Relaxed point defects in SrAl2O4 (P63)

Each is one defect in a periodic cell, named by the atoms that it adds and removes. Nearby atoms may have rearranged, and its site needn't be the most stable one. Unless it was free, the lattice is the bulk crystal's, which may come from another functional.

Ge in place of one Al atom (Al35GeO72Sr18, charge +1), loosely relaxed in r2SCAN:
126
Lattice="8.9048 0 -8.4006 -4.4524 7.7118 -8.4006 4.4524 7.7118 8.4006" pbc="T T T"
Sr 4.514 7.567 -12.566
Al 7.593 2.592 -10.858
Al 2.859 5.257 -10.862
Al -1.546 7.556 -10.863
Al 7.357 7.555 -10.868
Al 3.118 10.287 -10.872
Al 7.334 12.993 -10.862
O 2.874 8.56 -10.801
O 4.486 5.908 -10.707
O 5.969 8.628 -10.739
O 6.078 3.451 -10.576
O -0.042 8.436 -10.569
O 7.322 11.25 -10.59
Al 5.83 5.08 -9.956
Al 1.506 7.826 -9.983
Al 6.037 10.205 -9.987
O 1.652 6.085 -9.901
O 7.247 6.106 -9.885
O 4.442 10.939 -9.943
Sr 4.457 7.733 -8.402
O 5.267 4.838 -8.313
Sr 8.934 5.192 -8.271
O 1.645 8.436 -8.342
O 6.49 9.836 -8.336
Sr 4.439 12.827 -8.257
Sr 0.001 5.139 -8.244
Al 5.73 5.133 -6.671
Al 1.563 7.865 -6.684
Al 6.04 10.162 -6.678
O 8.854 1.797 -6.581
O 6.031 6.847 -6.556
O 2.938 6.776 -6.54
O -2.893 6.865 -6.537
O 4.417 9.503 -6.545
O 7.394 14.512 -6.529
O 1.584 4.174 -6.369
O 7.277 4.265 -6.357
O 0.046 7.01 -6.379
O 6.041 11.903 -6.378
O 2.833 11.968 -6.37
O 8.953 6.981 -6.348
Ge 7.536 2.618 -5.765
Al 2.867 5.214 -5.759
Al -1.501 7.588 -5.764
Al 7.405 7.597 -5.771
Al 3.086 10.329 -5.77
Al 7.327 12.935 -5.762
O 6.095 1.608 -5.683
O 4.461 4.475 -5.675
O -1.686 9.328 -5.662
O 1.656 9.32 -5.713
O 7.252 9.339 -5.717
O 8.924 12.226 -5.671
Sr -0.003 5.138 -4.364
Sr 4.455 12.848 -4.357
Sr 8.951 5.229 -4.263
Sr 4.442 7.726 -4.187
O 8.153 2.86 -4.131
O 2.396 5.591 -4.115
O -1.622 6.974 -4.12
O 7.287 7.002 -4.128
Sr 0.015 10.282 -4.053
Sr 8.908 10.286 -4.057
O 3.648 10.541 -4.123
O 6.862 13.323 -4.116
Sr 4.34 2.58 -4.005
Al 2.864 5.282 -2.461
Al 7.347 7.563 -2.473
Al 3.126 10.307 -2.47
O 1.532 0.934 -2.324
O 4.493 5.927 -2.344
O 2.886 8.573 -2.333
O 5.964 8.631 -2.329
O 11.807 8.566 -2.321
O 0.048 13.656 -2.31
O 6.072 3.457 -2.225
O -0.047 8.432 -2.182
O 8.862 8.422 -2.175
O 1.617 11.171 -2.17
O 7.309 11.23 -2.175
O 2.864 3.543 -2.145
Al 5.826 5.091 -1.589
Al 1.498 7.846 -1.565
Al 10.41 7.841 -1.563
Al 6.012 10.202 -1.566
Al 1.378 12.802 -1.557
Al 1.577 2.498 -1.543
O -0.012 3.228 -1.461
O 1.663 6.104 -1.49
O 7.267 6.085 -1.53
O 10.57 6.096 -1.489
O 4.433 10.948 -1.496
O 2.794 13.825 -1.476
Sr 4.474 2.556 -0.157
Sr -0.014 10.286 -0.161
Sr 8.872 10.276 -0.211
Sr 0.028 15.353 -0.064
Sr 4.447 7.716 0.007
O 2.063 2.113 0.1
O 5.283 4.857 0.06
O 1.573 8.435 0.084
O 10.505 8.46 0.083
O 6.486 9.812 0.078
O 0.793 12.598 0.087
Al 1.615 2.46 1.742
Al 5.772 5.11 1.72
Al 10.453 7.837 1.703
Al 1.545 7.869 1.737
Al 6.029 10.146 1.732
Al 1.328 12.835 1.737
O 2.918 6.776 1.844
O 6.014 6.845 1.861
O 4.408 9.488 1.873
O 8.95 7.002 2.029
O 2.833 11.966 2.037
O 1.55 4.183 2.066
Al 2.868 5.222 2.635
Al 7.396 7.581 2.636
Al 3.086 10.329 2.648
O 4.445 4.465 2.672
O 1.659 9.315 2.719
O 7.239 9.325 2.701
Sr 4.449 7.727 4.202
O 2.432 5.633 4.285
O 7.311 6.989 4.285
O 3.667 10.542 4.292

Ge in place of one Al atom (Al35GeO72Sr18, charge -1), loosely relaxed in r2SCAN:
126
Lattice="8.9048 0 -8.4006 -4.4524 7.7118 -8.4006 4.4524 7.7118 8.4006" pbc="T T T"
Sr 4.407 7.866 -12.25
O 0.011 8.246 -10.955
Al 7.283 12.911 -10.928
Al 2.906 5.281 -10.812
Al 7.339 7.576 -10.764
O 6.096 3.431 -10.514
O 7.389 11.189 -10.512
O 4.501 5.919 -10.444
O 2.84 8.654 -10.354
O 5.966 8.562 -10.314
O 7.372 5.997 -10.012
O 4.542 11.028 -9.998
Al 5.913 5.052 -9.877
O 1.632 6.048 -9.911
Al 1.337 7.779 -9.918
Al 6.096 10.232 -9.81
Ge 2.832 10.36 -9.537
Sr 4.513 7.597 -8.257
O 0.906 8.123 -8.265
O 5.59 4.799 -8.18
Sr 8.879 4.964 -8.234
Sr -0.045 5.244 -8.22
O 6.595 10.076 -8.151
Sr 4.565 12.981 -8.143
Sr -0.255 10.386 -7.884
O 8.547 2.249 -7.428
O 8.87 7.115 -6.703
O 7.375 14.442 -6.656
O -2.891 6.889 -6.583
Al 1.378 7.834 -6.602
O 1.576 4.174 -6.528
Al 5.806 5.082 -6.468
O 2.823 6.82 -6.499
O 4.427 9.51 -6.504
Al 6.057 10.197 -6.503
O 2.857 12.063 -6.427
O 5.973 6.83 -6.341
O 6.011 11.918 -6.106
Al 7.681 2.57 -5.966
O 0.008 6.93 -5.974
O 7.229 4.264 -5.88
O 1.589 9.432 -5.88
Al 2.765 5.205 -5.762
O -1.634 9.376 -5.848
Al 3.061 10.409 -5.85
O 4.359 4.48 -5.715
Al 7.476 7.529 -5.724
Al -1.588 7.633 -5.689
O 8.923 12.178 -5.742
Al 7.37 12.98 -5.708
O 6.328 1.527 -5.573
O 7.179 9.265 -5.534
O 9.141 2.371 -4.981
Sr 4.481 7.76 -4.257
O 11.126 5.236 -4.16
O 3.567 10.637 -4.183
Sr 4.499 12.935 -4.234
O 2.294 5.438 -4.098
O 7.595 6.889 -4.103
Sr -0.047 10.327 -4.063
Sr 8.966 10.28 -4.073
O 7.035 13.488 -4.06
Sr 4.592 2.594 -4.022
Sr -0.134 5.192 -4.04
O -1.887 7.165 -4.027
Sr 8.683 4.658 -3.794
Al 2.861 15.247 -2.604
O 1.541 0.957 -2.454
Al -1.289 2.59 -2.477
O 6.377 3.665 -2.46
Al 2.892 5.212 -2.462
Al 7.446 7.575 -2.506
O 2.854 8.572 -2.502
O 6.036 8.641 -2.454
Al 3.105 10.314 -2.533
O 0.002 13.591 -2.497
O 4.508 5.937 -2.439
O -0.032 8.407 -2.153
O 8.91 8.506 -2.194
O 11.849 8.576 -2.237
O 1.596 11.149 -2.171
O 7.33 11.247 -2.204
O 3.02 3.498 -2.061
O 0.138 3.346 -1.789
Al 1.663 2.473 -1.574
Al 5.839 5.151 -1.614
O 10.57 6.095 -1.563
Al 1.546 7.812 -1.615
Al 6.034 10.189 -1.628
O 4.44 10.918 -1.562
Al 1.323 12.807 -1.646
O 2.76 13.816 -1.587
O 1.694 6.074 -1.505
O 7.276 6.173 -1.454
Al 10.409 7.845 -1.547
Sr 8.88 10.3 -0.169
Sr 0.12 10.279 -0.071
O 5.223 4.916 0.009
Sr 4.439 7.75 -0.018
O 1.834 8.445 -0.005
O 6.473 9.754 0.017
O 0.745 12.665 0.006
O 1.96 1.899 0.058
O 10.298 8.361 0.125
O 1.791 4.151 1.628
Al 1.544 7.87 1.634
Al 5.793 5.188 1.652
O 6.048 6.923 1.718
Al 6.041 10.143 1.676
Al 1.284 12.878 1.663
Al 1.337 2.426 1.76
Al 10.491 7.857 1.783
O 4.414 9.499 1.885
O 2.779 11.971 1.891
O 2.905 6.837 2.029
O 8.998 7.001 2.19
O 1.562 9.387 2.519
Al 3.031 10.361 2.541
O 4.473 4.531 2.628
Al 2.807 5.174 2.598
Al 7.396 7.597 2.611
O 7.279 9.348 2.655
Sr 4.485 7.734 4.112
O 7.083 6.894 4.184
O 3.437 10.558 4.221
Sr 4.53 7.741 8.27

Ge in place of one Al atom (Al35GeO72Sr18, atomic moments summing to 0.7 μB), relaxed in r2SCAN:
126
Lattice="8.9048 0 -8.4006 -4.4524 7.7118 -8.4006 4.4524 7.7118 8.4006" pbc="T T T"
Sr 4.324 7.732 -12.646
Al 2.873 5.281 -10.894
Al -1.542 7.567 -10.855
Al 7.355 7.575 -10.898
Al 3.09 10.33 -10.934
Al 7.588 2.613 -10.84
O 5.982 8.674 -10.847
O 4.486 5.954 -10.737
O 2.901 8.603 -10.712
O 6.081 3.493 -10.581
O 7.333 11.274 -10.606
O -0.048 8.453 -10.541
Al 6.02 10.229 -10.055
O 4.455 11.018 -10.078
Al 5.824 5.129 -9.969
Al 1.505 7.854 -9.964
O 1.661 6.109 -9.93
O 7.237 6.157 -9.874
Sr 4.431 7.71 -8.425
O 6.428 9.841 -8.392
O 5.269 4.923 -8.316
Sr 0.019 5.136 -8.253
Sr 8.944 5.195 -8.261
O 1.607 8.437 -8.314
Sr 4.449 12.798 -8.271
Al 5.786 5.179 -6.666
Al 1.555 7.841 -6.67
Al 6.017 10.127 -6.714
O 2.933 6.753 -6.56
O 4.391 9.485 -6.573
O 7.39 14.377 -6.648
O 8.879 1.729 -6.458
O -2.882 6.822 -6.528
O 5.969 6.917 -6.501
O 1.608 4.151 -6.365
O 0.051 6.964 -6.395
O 8.948 7.021 -6.412
O 2.805 11.941 -6.374
O 6.022 11.854 -6.375
O 7.394 4.504 -6.31
Ge 7.341 2.597 -5.936
Al 2.902 5.192 -5.775
Al -1.49 7.56 -5.767
Al 7.412 7.601 -5.781
O 7.269 9.347 -5.772
Al 3.078 10.311 -5.772
Al 7.343 12.859 -5.793
O 4.498 4.454 -5.713
O -1.635 9.307 -5.716
O 1.666 9.279 -5.671
O 8.93 12.129 -5.709
O 6.191 1.193 -5.344
Sr 0.032 5.116 -4.363
Sr 4.471 12.84 -4.378
Sr 8.911 5.144 -4.343
O 7.966 2.875 -4.226
Sr 4.456 7.726 -4.203
O 6.881 13.315 -4.158
O 2.435 5.581 -4.131
O -1.53 6.958 -4.127
O 7.362 7.041 -4.122
Sr 0.001 10.266 -4.055
O 3.684 10.526 -4.139
Sr 4.427 2.542 -4.02
Sr 8.908 10.242 -4.05
Al 2.878 5.286 -2.467
Al 11.78 5.308 -2.461
Al 7.371 7.57 -2.458
Al 3.141 10.313 -2.489
O 2.891 8.582 -2.351
O 1.534 0.947 -2.334
O 4.496 5.952 -2.33
O 5.984 8.645 -2.35
O 0.049 13.67 -2.298
O 6.046 3.465 -2.168
O -0.051 8.458 -2.16
O 11.802 8.596 -2.232
O 1.634 11.187 -2.215
O 7.32 11.255 -2.19
O 2.873 3.548 -2.148
O 8.869 8.447 -2.126
Al 1.575 2.512 -1.551
Al 5.813 5.104 -1.561
Al 1.503 7.865 -1.572
Al 6.035 10.212 -1.579
Al 1.382 12.803 -1.564
O 0 3.275 -1.493
O 1.668 6.124 -1.515
O 7.249 6.105 -1.501
O 10.587 6.112 -1.455
Al 10.402 7.854 -1.488
O 4.449 10.951 -1.511
O 2.793 13.836 -1.467
Sr -0.049 10.278 -0.169
Sr 8.903 10.324 -0.159
Sr 4.443 2.567 -0.131
Sr 4.455 7.704 0
Sr 0.032 15.365 -0.011
O 2.019 2.122 0.099
O 5.247 4.887 0.084
O 1.609 8.477 0.072
O 6.503 9.826 0.065
O 0.834 12.551 0.082
O 10.437 8.442 0.172
Al 5.76 5.115 1.741
Al 1.557 7.872 1.713
Al 6.06 10.127 1.726
Al 1.34 12.795 1.739
Al 1.591 2.437 1.764
O 2.912 6.758 1.806
Al 10.438 7.719 1.764
O 5.996 6.848 1.892
O 4.438 9.472 1.882
O 8.914 6.874 2.012
O 2.855 11.941 2.048
O 1.579 4.166 2.083
Al 2.869 5.229 2.647
Al 7.409 7.555 2.637
O 4.448 4.473 2.711
O 1.695 9.28 2.744
O 7.296 9.305 2.665
Al 3.109 10.307 2.654
Sr 4.431 7.74 4.235
O 2.423 5.681 4.286
O 7.333 6.993 4.296
O 3.677 10.504 4.304

Ge in place of one Al atom (Al35GeO72Sr18, charge +1), loosely relaxed in HSE06:
126
Lattice="8.9048 0 -8.4006 -4.4524 7.7118 -8.4006 4.4524 7.7118 8.4006" pbc="T T T"
Sr 4.457 7.714 -16.771
Sr 4.536 7.558 -12.674
Al 7.579 2.604 -10.861
Al 2.856 5.257 -10.871
Al -1.553 7.554 -10.868
Al 7.361 7.56 -10.884
Ge 3.133 10.293 -10.881
O 2.865 8.561 -10.809
O 5.961 8.629 -10.772
O 4.479 5.917 -10.737
O 6.07 3.466 -10.57
O -0.048 8.432 -10.562
O 7.284 11.25 -10.59
Al 5.814 5.096 -9.96
Al 1.478 7.826 -9.953
Al 6.06 10.166 -9.969
O 1.678 6.101 -9.883
O 7.227 6.124 -9.892
O 4.416 10.868 -9.834
O 5.252 4.884 -8.31
Sr -0.005 5.111 -8.26
Sr 8.903 5.155 -8.276
Sr 4.49 7.656 -8.328
O 1.649 8.471 -8.341
O 6.519 9.802 -8.33
Sr 4.467 12.909 -8.213
Al 5.773 5.105 -6.655
Al 1.563 7.873 -6.689
Al 6.043 10.155 -6.683
O 8.878 1.77 -6.464
O 2.927 6.782 -6.529
O 6.024 6.838 -6.515
O -2.885 6.856 -6.52
O 4.425 9.494 -6.543
O 7.38 14.509 -6.514
O 1.585 4.178 -6.382
O 7.282 4.236 -6.366
O 0.049 7.007 -6.428
O 8.941 7.007 -6.399
O 6.046 11.896 -6.405
O 2.849 11.966 -6.384
Al 7.536 2.614 -5.753
Al 2.87 5.213 -5.761
Al -1.478 7.595 -5.785
Al 7.404 7.609 -5.771
Al 3.092 10.327 -5.779
Al 7.315 12.93 -5.762
O 4.457 4.477 -5.685
O -1.633 9.336 -5.713
O 1.658 9.325 -5.716
O 7.242 9.345 -5.701
O 8.921 12.239 -5.655
O 6.129 1.599 -5.609
Sr 8.945 5.23 -4.469
Sr -0.001 5.129 -4.404
Sr 4.441 12.85 -4.382
Sr 4.455 7.713 -4.163
Sr 4.345 2.556 -4.066
O 8.156 2.916 -4.099
O 2.386 5.564 -4.113
O -1.577 6.989 -4.137
O 7.344 7.016 -4.124
Sr 0.016 10.293 -4.062
O 3.641 10.553 -4.129
O 6.829 13.298 -4.117
Sr 8.907 10.279 -4.05
Al 2.856 5.265 -2.458
Al 11.765 5.281 -2.469
Al 7.374 7.55 -2.463
Al 3.124 10.309 -2.477
O 1.532 0.936 -2.35
O 2.878 8.575 -2.356
O 4.489 5.906 -2.343
O 5.983 8.612 -2.321
O 11.798 8.582 -2.308
O 0.033 13.64 -2.327
O 6.074 3.445 -2.208
O -0.049 8.44 -2.175
O 1.62 11.18 -2.17
O 7.311 11.232 -2.181
O 2.873 3.53 -2.132
O 8.868 8.427 -2.143
Al 1.571 2.49 -1.554
Al 5.816 5.109 -1.56
Al 1.5 7.844 -1.571
Al 6.029 10.189 -1.567
Al 1.362 12.812 -1.554
O -0.011 3.232 -1.488
O 1.664 6.104 -1.489
O 7.268 6.067 -1.521
O 10.575 6.104 -1.477
Al 10.417 7.849 -1.53
O 4.441 10.918 -1.497
O 2.788 13.825 -1.48
Sr 0.012 10.284 -0.185
Sr 8.892 10.292 -0.206
Sr 4.406 2.545 -0.095
Sr 4.428 7.753 0.032
O 2.012 2.08 0.093
O 5.279 4.817 0.066
O 1.607 8.454 0.071
O 10.507 8.462 0.117
O 6.502 9.819 0.079
O 0.789 12.592 0.092
Al 1.585 2.44 1.749
Al 5.786 5.105 1.716
Al 1.546 7.875 1.718
Al 6.031 10.153 1.726
Al 1.321 12.832 1.737
O 6.03 6.838 1.829
Al 10.457 7.883 1.769
O 2.919 6.788 1.852
O 4.406 9.505 1.863
O 1.592 4.183 2.017
O 8.949 7.007 2.032
O 2.826 11.962 2.021
Al 2.886 5.223 2.625
Al 7.391 7.578 2.632
Al 3.076 10.329 2.638
O 4.468 4.484 2.686
O 1.652 9.317 2.706
O 7.215 9.317 2.707
Sr 4.437 7.724 4.244
O 2.414 5.611 4.273
O 7.311 6.986 4.281
O 3.636 10.551 4.285

Ge in place of one Al atom (Al35GeO72Sr18, atomic moments summing to 0.7 μB), relaxed in HSE06:
126
Lattice="8.9048 0 -8.4006 -4.4524 7.7118 -8.4006 4.4524 7.7118 8.4006" pbc="T T T"
Sr 4.442 7.712 -16.777
Sr 4.462 7.683 -12.627
O 2.717 8.424 -10.993
Al 7.585 2.626 -10.875
Al 2.851 5.251 -10.859
Al 7.348 7.586 -10.873
Al 7.356 12.997 -10.857
O 5.979 8.699 -10.789
O 4.458 5.943 -10.673
Ge 3.175 10.227 -10.71
O 6.077 3.496 -10.596
O 7.471 11.256 -10.576
O -0.103 8.43 -10.55
O 4.684 11.329 -10.259
Al 6.098 10.286 -10.056
Al 1.432 7.76 -10.006
Al 5.813 5.11 -9.941
O 1.588 6.024 -9.921
O 7.205 6.168 -9.854
O 1.612 8.376 -8.377
O 6.441 9.895 -8.383
O 5.305 4.84 -8.284
Sr -0.027 5.11 -8.253
Sr 4.488 7.683 -8.344
Sr 4.482 12.895 -8.256
Sr 8.883 5.149 -8.217
Al 1.551 7.85 -6.707
Al 6.039 10.162 -6.702
Al 5.785 5.092 -6.62
O 4.424 9.493 -6.551
O 8.861 1.781 -6.511
O -2.891 6.847 -6.529
O 2.926 6.774 -6.534
O 6.02 6.831 -6.498
O 7.371 14.507 -6.502
O 1.585 4.176 -6.363
O 0.039 6.995 -6.394
O 8.948 6.999 -6.405
O 6.036 11.896 -6.398
O 2.847 11.969 -6.359
O 7.291 4.244 -6.272
Al -1.5 7.586 -5.766
Al 7.421 7.572 -5.757
O 1.657 9.322 -5.76
O 7.251 9.321 -5.753
Al 3.093 10.322 -5.784
Al 7.319 12.92 -5.765
O 6.073 1.62 -5.711
Al 7.522 2.587 -5.727
O 4.453 4.479 -5.667
Al 2.871 5.214 -5.748
O -1.662 9.325 -5.695
O 8.913 12.204 -5.691
Sr 0.01 5.151 -4.388
Sr 4.444 12.84 -4.378
Sr 8.894 5.055 -4.224
Sr 4.449 7.708 -4.157
Sr 4.437 2.534 -4.056
O 8.102 2.701 -4.068
O 2.401 5.603 -4.103
O -1.583 6.986 -4.116
O 7.361 6.991 -4.105
Sr 0.038 10.282 -4.071
Sr 8.894 10.277 -4.057
O 3.647 10.524 -4.131
O 6.844 13.238 -4.116
Al 7.376 7.566 -2.457
Al 3.136 10.298 -2.473
Al 2.862 15.261 -2.47
Al 2.853 5.274 -2.444
O 1.501 0.937 -2.339
O 6.073 3.524 -2.315
O 4.468 5.952 -2.275
O 2.873 8.567 -2.345
O 5.997 8.644 -2.349
O 11.795 8.606 -2.344
O 0.066 13.676 -2.347
O 2.865 3.534 -2.155
O -0.047 8.442 -2.161
O 8.883 8.426 -2.153
O 1.644 11.182 -2.182
O 7.345 11.226 -2.147
Al 1.567 2.5 -1.556
Al 5.818 5.11 -1.556
Al 1.495 7.837 -1.554
Al 10.438 7.852 -1.553
Al 6.045 10.197 -1.553
Al 1.364 12.807 -1.566
O -0.016 3.243 -1.481
O 1.642 6.096 -1.477
O 7.232 6.133 -1.462
O 4.448 10.905 -1.486
O 2.781 13.825 -1.473
O 10.664 6.125 -1.43
Sr 4.438 2.514 -0.174
Sr -0.009 10.279 -0.179
Sr 8.91 10.278 -0.175
Sr 4.437 7.737 0.033
O 2.035 2.102 0.088
O 5.296 4.771 0.077
O 1.621 8.456 0.085
O 10.525 8.453 0.091
O 6.512 9.808 0.092
O 0.785 12.583 0.076
Al 1.581 2.439 1.743
Al 5.777 5.092 1.726
Al 1.547 7.87 1.734
Al 10.445 7.872 1.737
Al 6.037 10.149 1.74
Al 1.314 12.826 1.724
O 6.021 6.831 1.827
O 2.922 6.788 1.878
O 4.408 9.507 1.863
O 1.58 4.173 2.046
O 8.94 6.999 2.02
O 2.819 11.961 2.019
Al 7.385 7.57 2.631
Al 3.081 10.335 2.642
O 4.456 4.508 2.72
Al 2.855 5.223 2.659
O 1.665 9.311 2.728
O 7.21 9.308 2.726
Sr 4.437 7.73 4.222
O 2.379 5.597 4.307
O 7.292 6.97 4.279
O 3.662 10.574 4.278

Ge in place of one Al atom (Al35GeO72Sr18, charge -1), loosely relaxed in HSE06:
126
Lattice="8.9048 0 -8.4006 -4.4524 7.7118 -8.4006 4.4524 7.7118 8.4006" pbc="T T T"
Sr 4.406 7.88 -12.227
O 0.008 8.252 -10.943
Al 7.284 12.915 -10.928
Al 2.91 5.284 -10.81
Al 7.345 7.571 -10.765
O 6.096 3.43 -10.518
O 7.381 11.191 -10.525
O 4.505 5.923 -10.437
O 5.974 8.567 -10.32
O 2.84 8.657 -10.347
O 7.371 5.996 -10.008
O 4.54 11.032 -10.019
Al 5.913 5.049 -9.871
O 1.64 6.053 -9.905
Al 1.34 7.782 -9.916
Al 6.094 10.236 -9.815
Ge 2.829 10.361 -9.535
O 0.919 8.147 -8.266
O 5.577 4.784 -8.177
Sr 8.901 4.965 -8.243
Sr -0.039 5.234 -8.227
Sr 4.522 7.596 -8.238
O 6.593 10.079 -8.158
Sr 4.555 12.99 -8.149
Sr -0.268 10.379 -7.888
O 8.549 2.234 -7.422
O 8.867 7.11 -6.711
O 7.373 14.454 -6.652
O -2.889 6.879 -6.587
Al 1.383 7.838 -6.607
O 1.574 4.182 -6.533
Al 5.801 5.076 -6.465
O 2.823 6.817 -6.498
O 4.433 9.513 -6.503
Al 6.064 10.199 -6.507
O 2.859 12.057 -6.437
O 5.969 6.825 -6.333
O 6.022 11.922 -6.115
Al 7.673 2.559 -5.969
O 0.004 6.941 -5.991
O 7.223 4.254 -5.878
O -1.636 9.38 -5.853
O 1.591 9.433 -5.877
Al 3.063 10.407 -5.85
Al 2.762 5.205 -5.757
O 4.355 4.483 -5.702
Al 7.48 7.519 -5.724
Al -1.593 7.636 -5.699
O 8.928 12.186 -5.736
Al 7.377 12.99 -5.708
O 6.318 1.525 -5.571
O 7.184 9.256 -5.545
O 9.126 2.357 -4.975
Sr 4.5 12.934 -4.268
O 11.125 5.243 -4.158
Sr 4.486 7.756 -4.236
O 3.562 10.651 -4.182
Sr -0.145 5.19 -4.078
O 2.277 5.429 -4.095
O 7.613 6.887 -4.102
Sr -0.04 10.328 -4.064
Sr 8.965 10.276 -4.084
O 7.033 13.486 -4.058
Sr 4.591 2.594 -4.017
O -1.874 7.168 -4.032
Sr 8.676 4.648 -3.796
Al 2.866 15.243 -2.598
Al -1.29 2.593 -2.486
Al 2.886 5.208 -2.463
Al 7.45 7.572 -2.507
O 2.858 8.578 -2.501
O 6.044 8.641 -2.453
Al 3.107 10.319 -2.532
O 0.001 13.591 -2.492
O 1.545 0.951 -2.449
O 6.375 3.666 -2.449
O 4.502 5.928 -2.439
O -0.027 8.402 -2.157
O 8.914 8.504 -2.198
O 11.849 8.577 -2.244
O 1.596 11.15 -2.172
O 7.329 11.25 -2.202
O 3.018 3.496 -2.053
O 0.135 3.339 -1.79
Al 1.659 2.47 -1.575
Al 5.834 5.152 -1.61
O 10.575 6.099 -1.558
Al 1.552 7.812 -1.617
Al 6.037 10.188 -1.624
O 4.443 10.91 -1.557
Al 1.32 12.806 -1.641
O 2.752 13.815 -1.579
O 1.706 6.079 -1.498
Al 10.413 7.846 -1.549
O 7.265 6.181 -1.445
Sr 8.882 10.296 -0.198
Sr 0.084 0.035 -0.11
Sr 0.111 10.275 -0.106
O 5.219 4.906 0.014
Sr 4.436 7.753 0.009
O 1.834 8.444 -0.005
O 6.48 9.759 0.022
O 0.74 12.653 0.008
O 1.956 1.905 0.06
O 10.296 8.364 0.121
O 1.79 4.152 1.643
Al 1.536 7.871 1.634
Al 5.793 5.179 1.654
O 6.045 6.912 1.724
Al 6.045 10.151 1.679
Al 1.288 12.87 1.66
Al 1.333 2.428 1.766
Al 10.485 7.86 1.78
O 4.42 9.504 1.883
O 2.786 11.968 1.882
O 2.903 6.844 2.033
O 8.99 7.004 2.179
O 1.564 9.387 2.518
Al 3.032 10.358 2.536
O 4.471 4.533 2.633
Al 2.808 5.182 2.601
Al 7.389 7.599 2.611
O 7.268 9.346 2.665
Sr 4.489 7.734 4.129
O 7.088 6.896 4.187
O 3.439 10.564 4.214
